Relaxed structures from a DFT study of Mg on Ga's site at the threading edge (a-type) dislocation in GaN (P63mc)

They can include metastable forms and reference structures, such as a clean host or a free molecule. Learned potentials proposed many of the starting structures, and made any amorphous part.

The defect in the dipole's cell (Ga339MgN340, charge -1), relaxed in r2SCAN:
680
Lattice="27.1054 0 -0.0001 1.511 27.6512 -0.0001 0 0 10.3674" pbc="T T T"
Ga 2.555 1.935 -0.001
Ga 9.427 1.946 -0.001
Ga 4.121 4.734 0.002
Ga 7.867 4.752 0.002
Ga 19.522 7.013 -0.001
Ga 22.719 7.036 -0.001
Ga 17.974 9.809 0.003
Ga 21.074 9.775 0.003
Ga 14.911 9.945 0.003
Ga 24.165 9.852 0.004
Ga 27.194 10.046 0.003
Ga 11.896 10.132 0.003
Ga 8.969 10.416 -0.001
Ga 19.52 12.547 0.003
Ga 22.579 12.569 0.004
Ga 16.497 12.696 0.002
Ga 25.588 12.767 0.002
Ga 13.502 12.897 0.003
Ga 1.444 13.057 0.002
Ga 10.527 13.125 0.003
Ga 4.452 13.266 0.002
Ga 7.514 13.286 0.003
Ga 21.038 15.264 0
Ga 18.054 15.427 0
Ga 24.018 15.471 0
Ga 15.078 15.663 0.002
Ga 26.981 15.766 0.002
Ga 12.081 15.864 0.004
Ga 2.895 15.973 0.004
Ga 9.047 16.015 0.005
Ga 5.969 16.056 0.004
Ga 16.726 18.412 0.004
Ga 25.334 18.473 0.004
Ga 13.699 18.605 0.003
Ga 1.272 18.683 0.004
Ga 10.623 18.747 0.004
Ga 4.378 18.796 0.004
Ga 7.507 18.816 0.004
Ga 9.116 21.542 0
Ga 5.893 21.558 0
Ga 7.506 24.285 -0.001
N 17.977 9.817 1.948
N 21.078 9.78 1.947
N 24.17 9.86 1.947
N 14.906 9.956 1.95
N 11.877 10.146 1.949
N 27.211 10.055 1.946
N 3.036 10.376 1.927
N 8.942 10.419 1.928
N 5.988 10.65 1.904
N 19.526 12.562 1.939
N 22.573 12.583 1.938
N 16.503 12.705 1.944
N 25.582 12.776 1.941
N 13.508 12.915 1.947
N 1.437 13.067 1.94
N 10.532 13.136 1.942
N 4.439 13.293 1.933
N 7.526 13.314 1.934
N 21.037 15.294 1.92
N 18.046 15.429 1.933
N 24.023 15.472 1.932
N 15.081 15.683 1.946
N 26.976 15.781 1.942
N 12.086 15.879 1.946
N 2.887 15.989 1.942
N 9.057 16.031 1.944
N 5.97 16.068 1.943
N 19.572 18.108 1.907
N 22.487 18.125 1.906
N 16.689 18.437 1.941
N 25.368 18.495 1.94
N 13.681 18.62 1.946
N 1.288 18.694 1.944
N 4.384 18.801 1.947
N 7.51 18.821 1.948
N 10.621 18.757 1.948
N 18.583 21.152 1.934
N 23.47 21.174 1.933
N 15.485 21.299 1.947
N 26.586 21.341 1.946
N 19.521 1.532 1.961
N 16.188 1.591 1.965
N 22.861 1.578 1.964
N 12.814 1.749 1.964
N 26.254 1.729 1.963
N 2.562 1.912 1.967
N 9.42 1.927 1.967
N 5.994 2.089 1.974
N 17.881 4.28 1.96
N 21.165 4.266 1.96
N 24.475 4.338 1.961
N 14.584 4.375 1.962
N 0.732 4.497 1.964
N 11.24 4.538 1.965
N 4.168 4.709 1.973
N 7.817 4.728 1.974
N 19.524 7.011 1.955
N 22.734 7.032 1.955
N 16.322 7.076 1.956
N 25.956 7.146 1.956
N 13.119 7.215 1.958
N 2.093 7.362 1.955
N 9.892 7.414 1.956
N 5.212 7.797 1.954
N 6.78 7.808 1.955
N 12.311 21.447 1.952
N 2.682 21.483 1.951
N 9.112 21.538 1.954
N 5.9 21.551 1.953
N 17.507 23.882 1.969
N 24.564 23.897 1.968
N 14.129 24.063 1.96
N 27.963 24.082 1.959
N 4.202 24.224 1.959
N 10.804 24.212 1.96
N 7.507 24.27 1.96
N 19.348 26.462 1.969
N 22.717 26.461 1.968
N 15.934 26.64 1.962
N 26.147 26.639 1.962
N 2.447 26.816 1.962
N 12.55 26.817 1.962
N 5.832 26.97 1.965
N 9.178 26.97 1.966
N 21.03 23.626 2.063
Ga 19.915 19.94 2.486
Ga 22.142 19.957 2.485
Ga 17.851 0.664 2.587
Ga 21.191 0.662 2.587
Ga 14.472 0.824 2.59
Ga 24.584 0.821 2.59
Ga 0.887 1 2.592
Ga 11.085 1.004 2.592
Ga 4.308 1.171 2.591
Ga 7.68 1.173 2.59
Ga 16.217 3.435 2.591
Ga 19.52 3.374 2.59
Ga 22.83 3.42 2.591
Ga 12.881 3.587 2.592
Ga 26.185 3.564 2.592
Ga 2.482 3.751 2.597
Ga 9.499 3.769 2.597
Ga 5.995 3.967 2.598
Ga 17.909 6.12 2.593
Ga 21.135 6.105 2.593
Ga 14.686 6.216 2.593
Ga 24.373 6.176 2.593
Ga 0.528 6.332 2.593
Ga 11.45 6.377 2.593
Ga 3.818 6.531 2.594
Ga 8.175 6.553 2.596
Ga 19.52 8.848 2.596
Ga 16.402 8.916 2.597
Ga 22.649 8.869 2.596
Ga 25.757 8.982 2.598
Ga 13.324 9.057 2.598
Ga 1.7 9.187 2.599
Ga 10.292 9.246 2.599
Ga 4.611 9.553 2.593
Ga 7.378 9.57 2.593
Ga 17.98 11.65 2.596
Ga 21.057 11.61 2.595
Ga 24.131 11.692 2.596
Ga 14.946 11.8 2.596
Ga 27.151 11.897 2.595
Ga 11.946 11.998 2.595
Ga 3.007 12.197 2.595
Ga 8.973 12.24 2.595
Ga 5.988 12.406 2.595
Ga 19.512 14.381 2.592
Ga 22.574 14.402 2.591
Ga 16.5 14.54 2.593
Ga 25.582 14.608 2.592
Ga 13.524 14.765 2.594
Ga 1.438 14.899 2.594
Ga 10.529 14.969 2.595
Ga 4.447 15.098 2.597
Ga 7.507 15.12 2.597
Ga 21.036 17.095 2.574
Ga 18.058 17.252 2.586
Ga 24.013 17.293 2.586
Ga 15.13 17.532 2.593
Ga 26.938 17.62 2.593
Ga 12.115 17.719 2.593
Ga 2.861 17.814 2.595
Ga 5.952 17.891 2.595
Ga 9.052 17.856 2.595
Ga 16.983 20.267 2.585
Ga 25.081 20.317 2.585
Ga 13.858 20.455 2.585
Ga 28.222 20.52 2.586
Ga 4.307 20.629 2.59
Ga 10.691 20.589 2.589
Ga 7.504 20.651 2.591
Ga 19.193 22.921 2.591
Ga 22.872 22.939 2.591
Ga 15.768 23.122 2.58
Ga 26.312 23.159 2.58
Ga 2.562 23.313 2.586
Ga 12.433 23.28 2.586
Ga 5.864 23.385 2.589
Ga 9.144 23.373 2.589
Ga 21.031 25.512 2.588
Ga 17.603 25.714 2.581
Ga 24.468 25.726 2.581
Ga 14.207 25.896 2.587
Ga 27.884 25.912 2.588
Ga 4.167 26.063 2.589
Ga 7.506 26.112 2.589
Ga 10.837 26.053 2.589
N 17.912 6.128 4.547
N 21.128 6.115 4.546
N 14.709 6.218 4.546
N 24.35 6.183 4.546
N 0.448 6.325 4.543
N 11.533 6.366 4.543
N 3.562 6.491 4.524
N 8.437 6.511 4.524
N 19.516 8.843 4.54
N 16.403 8.907 4.541
N 22.644 8.864 4.54
N 13.341 9.043 4.54
N 25.742 8.97 4.538
N 1.662 9.168 4.535
N 10.333 9.223 4.536
N 4.539 9.539 4.505
N 7.453 9.555 4.506
N 17.969 11.632 4.535
N 21.057 11.595 4.534
N 24.14 11.674 4.534
N 14.938 11.783 4.538
N 27.158 11.881 4.535
N 11.942 11.977 4.539
N 3.004 12.191 4.527
N 8.979 12.234 4.528
N 5.989 12.37 4.516
N 19.5 14.35 4.523
N 22.588 14.371 4.523
N 16.493 14.526 4.532
N 25.591 14.596 4.531
N 13.516 14.745 4.539
N 1.446 14.887 4.533
N 10.522 14.956 4.536
N 4.454 15.081 4.531
N 7.5 15.102 4.532
N 21.038 17.016 4.491
N 18.083 17.245 4.516
N 23.991 17.289 4.515
N 15.145 17.514 4.537
N 26.924 17.607 4.535
N 12.117 17.706 4.54
N 2.858 17.803 4.538
N 9.048 17.846 4.54
N 5.95 17.883 4.539
N 20.244 19.859 4.538
N 21.816 19.87 4.537
N 17.124 20.247 4.542
N 24.944 20.301 4.541
N 13.899 20.448 4.546
N 28.183 20.518 4.545
N 4.296 20.632 4.545
N 10.7 20.588 4.546
N 7.502 20.653 4.546
N 26.308 23.169 4.55
N 17.844 0.702 4.556
N 21.198 0.703 4.555
N 14.468 0.853 4.554
N 24.588 0.855 4.554
N 0.889 1.031 4.556
N 11.083 1.03 4.557
N 4.313 1.206 4.561
N 7.675 1.205 4.562
N 19.519 3.398 4.552
N 22.83 3.445 4.552
N 16.216 3.457 4.553
N 12.887 3.604 4.554
N 26.179 3.587 4.553
N 2.471 3.767 4.561
N 9.511 3.781 4.562
N 5.996 4.028 4.574
N 19.192 22.939 4.577
N 22.875 22.959 4.576
N 15.772 23.128 4.551
N 2.561 23.329 4.55
N 12.433 23.292 4.551
N 5.864 23.4 4.55
N 9.142 23.385 4.551
N 21.032 25.589 4.579
N 17.598 25.743 4.552
N 24.473 25.759 4.551
N 14.203 25.92 4.553
N 27.887 25.941 4.553
N 4.172 26.092 4.555
N 7.505 26.134 4.554
N 10.831 26.078 4.555
Ga 4.885 7.714 5.089
Ga 7.111 7.73 5.09
Ga 19.521 1.549 5.182
Ga 16.19 1.611 5.181
Ga 22.858 1.601 5.181
Ga 12.821 1.768 5.182
Ga 26.246 1.753 5.182
Ga 2.554 1.934 5.183
Ga 9.427 1.945 5.183
Ga 5.995 2.12 5.18
Ga 17.882 4.29 5.181
Ga 21.162 4.278 5.182
Ga 14.593 4.385 5.18
Ga 24.465 4.353 5.181
Ga 0.709 4.508 5.179
Ga 11.264 4.544 5.178
Ga 4.121 4.734 5.185
Ga 7.867 4.752 5.186
Ga 19.522 7.013 5.183
Ga 22.719 7.035 5.183
Ga 16.335 7.075 5.183
Ga 25.91 7.146 5.181
Ga 13.167 7.21 5.181
Ga 1.945 7.352 5.182
Ga 10.043 7.401 5.182
Ga 17.974 9.809 5.187
Ga 21.074 9.775 5.187
Ga 14.912 9.945 5.186
Ga 24.165 9.852 5.187
Ga 27.194 10.046 5.187
Ga 11.896 10.132 5.187
Ga 3.012 10.376 5.182
Ga 8.969 10.416 5.183
Ga 5.99 10.575 5.171
Ga 19.519 12.547 5.187
Ga 22.579 12.569 5.187
Ga 16.497 12.696 5.186
Ga 25.588 12.768 5.186
Ga 13.502 12.898 5.186
Ga 1.444 13.058 5.185
Ga 10.527 13.125 5.187
Ga 4.452 13.266 5.186
Ga 7.514 13.287 5.186
Ga 21.038 15.263 5.184
Ga 18.054 15.427 5.184
Ga 24.018 15.471 5.184
Ga 15.08 15.666 5.185
Ga 26.98 15.769 5.185
Ga 12.081 15.864 5.188
Ga 2.895 15.974 5.188
Ga 9.047 16.015 5.189
Ga 5.969 16.056 5.188
Ga 19.648 18.101 5.179
Ga 22.415 18.119 5.18
Ga 16.733 18.419 5.186
Ga 25.327 18.48 5.186
Ga 13.702 18.607 5.187
Ga 1.27 18.685 5.187
Ga 10.624 18.748 5.188
Ga 4.377 18.796 5.187
Ga 7.507 18.816 5.188
Ga 18.847 21.116 5.181
Ga 23.213 21.139 5.181
Ga 15.574 21.288 5.18
Ga 26.5 21.335 5.18
Ga 12.339 21.448 5.182
Ga 2.654 21.489 5.182
Ga 9.117 21.542 5.184
Ga 5.892 21.558 5.184
Ga 21.032 23.704 5.202
Ga 17.523 23.897 5.181
Ga 24.548 23.916 5.181
Ga 14.143 24.077 5.179
Ga 27.948 24.101 5.18
Ga 4.197 24.243 5.181
Ga 10.808 24.227 5.181
Ga 7.506 24.285 5.182
Ga 19.346 26.492 5.182
Ga 22.719 26.494 5.182
Ga 15.944 26.659 5.182
Ga 26.136 26.664 5.182
Ga 2.441 26.842 5.182
Ga 12.555 26.838 5.182
Ga 5.834 26.993 5.182
Ga 9.176 26.991 5.182
N 19.521 1.531 7.147
N 16.187 1.593 7.146
N 22.863 1.579 7.146
N 26.255 1.73 7.147
N 12.813 1.75 7.147
N 17.881 4.28 7.144
N 21.165 4.266 7.143
N 24.475 4.339 7.144
N 14.583 4.375 7.145
N 0.732 4.498 7.148
N 11.24 4.538 7.149
N 19.524 7.011 7.139
N 22.734 7.032 7.139
N 16.322 7.076 7.14
N 25.956 7.147 7.14
N 13.119 7.215 7.141
N 2.093 7.362 7.138
N 9.891 7.415 7.14
N 5.212 7.797 7.138
N 6.78 7.808 7.139
N 17.977 9.817 7.132
N 21.077 9.781 7.131
N 24.17 9.86 7.131
N 14.906 9.956 7.134
N 11.877 10.146 7.132
N 27.211 10.055 7.129
N 3.036 10.376 7.111
N 8.942 10.419 7.112
N 5.988 10.65 7.088
N 19.526 12.562 7.122
N 22.573 12.583 7.122
N 16.503 12.706 7.127
N 25.582 12.776 7.125
N 13.508 12.915 7.131
N 1.437 13.066 7.124
N 10.532 13.136 7.126
N 4.439 13.293 7.117
N 7.526 13.314 7.117
N 21.037 15.295 7.104
N 18.046 15.429 7.116
N 24.023 15.472 7.116
N 15.081 15.682 7.129
N 26.976 15.78 7.126
N 12.086 15.879 7.129
N 2.887 15.989 7.126
N 9.057 16.031 7.127
N 5.97 16.068 7.127
N 19.572 18.111 7.092
N 22.487 18.128 7.092
N 16.687 18.435 7.122
N 25.37 18.492 7.121
N 13.681 18.62 7.129
N 1.289 18.693 7.127
N 4.385 18.801 7.131
N 7.51 18.821 7.132
N 10.621 18.757 7.131
N 18.575 21.141 7.104
N 23.477 21.163 7.104
N 15.483 21.298 7.131
N 26.588 21.34 7.13
N 12.31 21.447 7.135
N 2.683 21.483 7.135
N 9.112 21.538 7.137
N 5.9 21.551 7.137
N 17.485 23.891 7.139
N 24.585 23.906 7.139
N 14.124 24.065 7.14
N 27.968 24.083 7.14
N 4.203 24.225 7.142
N 10.803 24.213 7.142
N 7.507 24.27 7.143
N 19.336 26.466 7.147
N 22.729 26.466 7.147
N 15.931 26.641 7.146
N 26.15 26.641 7.146
N 2.448 26.817 7.145
N 12.549 26.817 7.146
N 5.832 26.97 7.149
N 9.178 26.97 7.149
N 2.562 1.913 7.15
N 9.419 1.928 7.151
N 5.995 2.09 7.157
N 4.168 4.709 7.157
N 7.817 4.728 7.158
N 21.032 23.639 7.186
Ga 19.914 19.943 7.68
Ga 22.142 19.96 7.679
Ga 17.847 0.668 7.778
Ga 21.196 0.667 7.778
Ga 14.471 0.826 7.775
Ga 24.586 0.823 7.775
Ga 0.888 1.001 7.776
Ga 11.084 1.004 7.776
Ga 4.308 1.172 7.774
Ga 7.68 1.173 7.774
Ga 16.216 3.436 7.776
Ga 19.52 3.375 7.776
Ga 22.831 3.421 7.776
Ga 12.881 3.588 7.776
Ga 26.186 3.565 7.776
Ga 2.483 3.751 7.781
Ga 9.499 3.769 7.781
Ga 5.995 3.967 7.781
Ga 17.909 6.12 7.777
Ga 21.135 6.105 7.777
Ga 14.686 6.217 7.777
Ga 24.374 6.177 7.777
Ga 0.528 6.332 7.776
Ga 11.449 6.378 7.776
Ga 3.818 6.532 7.778
Ga 8.175 6.553 7.779
Ga 19.52 8.848 7.78
Ga 16.402 8.916 7.781
Ga 22.649 8.869 7.78
Ga 25.757 8.982 7.781
Ga 13.324 9.058 7.782
Ga 1.7 9.187 7.783
Ga 10.291 9.246 7.783
Ga 4.611 9.553 7.777
Ga 7.378 9.57 7.776
Ga 17.98 11.65 7.78
Ga 21.057 11.61 7.779
Ga 24.131 11.692 7.779
Ga 14.946 11.8 7.78
Ga 27.151 11.897 7.778
Ga 11.946 11.997 7.779
Ga 3.007 12.197 7.779
Ga 8.973 12.24 7.779
Ga 5.988 12.406 7.779
Ga 19.512 14.381 7.775
Ga 22.574 14.402 7.775
Ga 16.5 14.54 7.777
Ga 25.582 14.609 7.776
Ga 13.524 14.765 7.777
Ga 1.438 14.898 7.778
Ga 10.529 14.969 7.779
Ga 4.447 15.098 7.781
Ga 7.507 15.119 7.781
Ga 21.036 17.096 7.758
Ga 18.058 17.252 7.77
Ga 24.013 17.294 7.77
Ga 15.129 17.531 7.776
Ga 26.939 17.618 7.776
Ga 12.114 17.718 7.777
Ga 2.862 17.813 7.779
Ga 5.952 17.891 7.779
Ga 9.052 17.856 7.779
Ga 16.976 20.26 7.77
Ga 25.087 20.311 7.77
Ga 1.119 20.519 7.77
Ga 13.855 20.454 7.77
Ga 4.308 20.629 7.773
Ga 10.69 20.589 7.773
Ga 7.504 20.651 7.774
Ga 19.116 22.907 7.789
Ga 22.948 22.926 7.789
Ga 15.752 23.122 7.768
Ga 26.327 23.159 7.768
Ga 2.565 23.313 7.77
Ga 12.43 23.28 7.77
Ga 5.865 23.385 7.772
Ga 9.143 23.373 7.772
Ga 21.032 25.555 7.792
Ga 17.596 25.718 7.776
Ga 24.476 25.73 7.776
Ga 14.204 25.897 7.773
Ga 27.887 25.913 7.773
Ga 4.168 26.064 7.773
Ga 7.506 26.113 7.773
Ga 10.836 26.053 7.773
N 17.833 0.718 9.742
N 21.209 0.718 9.742
N 14.465 0.855 9.738
N 24.591 0.857 9.738
N 0.89 1.032 9.74
N 11.082 1.031 9.74
N 4.314 1.206 9.745
N 7.674 1.206 9.745
N 19.519 3.401 9.736
N 16.212 3.462 9.737
N 22.834 3.45 9.736
N 12.886 3.606 9.738
N 26.18 3.588 9.737
N 2.471 3.768 9.745
N 9.511 3.782 9.745
N 17.912 6.129 9.73
N 21.129 6.116 9.73
N 14.708 6.22 9.73
N 24.351 6.185 9.729
N 0.449 6.325 9.726
N 11.533 6.366 9.727
N 3.562 6.491 9.707
N 8.437 6.511 9.708
N 19.516 8.844 9.724
N 16.403 8.907 9.724
N 22.644 8.864 9.723
N 13.341 9.043 9.724
N 25.742 8.971 9.722
N 1.663 9.168 9.718
N 10.332 9.223 9.72
N 4.539 9.538 9.689
N 7.453 9.555 9.69
N 17.969 11.632 9.719
N 21.057 11.595 9.718
N 24.14 11.674 9.718
N 14.938 11.782 9.722
N 27.158 11.881 9.719
N 11.941 11.977 9.723
N 3.005 12.191 9.71
N 8.979 12.234 9.712
N 5.99 12.37 9.699
N 19.5 14.35 9.707
N 22.588 14.371 9.706
N 16.493 14.526 9.716
N 25.591 14.596 9.714
N 13.514 14.743 9.722
N 1.447 14.885 9.717
N 10.521 14.956 9.72
N 4.454 15.08 9.715
N 7.5 15.102 9.716
N 21.038 17.017 9.675
N 18.082 17.244 9.7
N 23.992 17.288 9.699
N 15.14 17.509 9.721
N 26.929 17.602 9.719
N 12.115 17.704 9.724
N 2.861 17.802 9.721
N 9.047 17.845 9.723
N 5.95 17.882 9.723
N 20.238 19.864 9.727
N 21.82 19.877 9.726
N 17.103 20.23 9.727
N 24.964 20.284 9.726
N 13.891 20.445 9.73
N 28.191 20.515 9.728
N 4.298 20.631 9.729
N 10.697 20.587 9.73
N 7.502 20.653 9.73
N 19.075 22.905 9.723
N 22.992 22.928 9.723
N 15.744 23.128 9.736
N 26.336 23.17 9.735
N 2.568 23.329 9.734
N 12.425 23.292 9.734
N 5.865 23.4 9.734
N 9.141 23.385 9.734
N 17.595 25.744 9.742
N 21.032 25.67 9.725
N 24.477 25.761 9.741
N 14.2 25.922 9.738
N 27.89 25.943 9.737
N 4.173 26.092 9.739
N 7.505 26.135 9.738
N 10.83 26.078 9.739
N 5.995 4.028 9.758
Ga 4.885 7.714 10.273
Ga 7.111 7.73 10.274
Mg 21.03 23.655 10.321
Ga 19.521 1.549 10.36
Ga 16.187 1.615 10.365
Ga 22.861 1.605 10.365
Ga 12.82 1.768 10.366
Ga 26.247 1.753 10.366
Ga 5.995 2.121 10.364
Ga 17.882 4.291 10.365
Ga 21.162 4.279 10.365
Ga 14.591 4.387 10.364
Ga 24.466 4.355 10.364
Ga 0.71 4.509 10.363
Ga 11.263 4.545 10.362
Ga 16.334 7.075 10.366
Ga 25.911 7.147 10.365
Ga 13.167 7.211 10.365
Ga 1.946 7.352 10.366
Ga 10.043 7.401 10.366
Ga 3.012 10.375 10.366
Ga 5.99 10.574 10.355
Ga 19.647 18.104 10.361
Ga 22.415 18.122 10.361
Ga 18.811 21.12 10.363
Ga 23.247 21.144 10.362
Ga 15.564 21.287 10.362
Ga 26.509 21.334 10.362
Ga 12.335 21.448 10.366
Ga 2.658 21.489 10.366
Ga 17.508 23.884 10.361
Ga 24.563 23.903 10.361
Ga 14.133 24.077 10.365
Ga 27.958 24.101 10.365
Ga 4.2 24.244 10.366
Ga 10.805 24.228 10.366
Ga 19.367 26.492 10.356
Ga 22.698 26.494 10.356
Ga 15.945 26.659 10.365
Ga 26.135 26.664 10.365
Ga 2.442 26.843 10.366
Ga 12.554 26.839 10.366
Ga 5.834 26.994 10.365
Ga 9.176 26.992 10.365
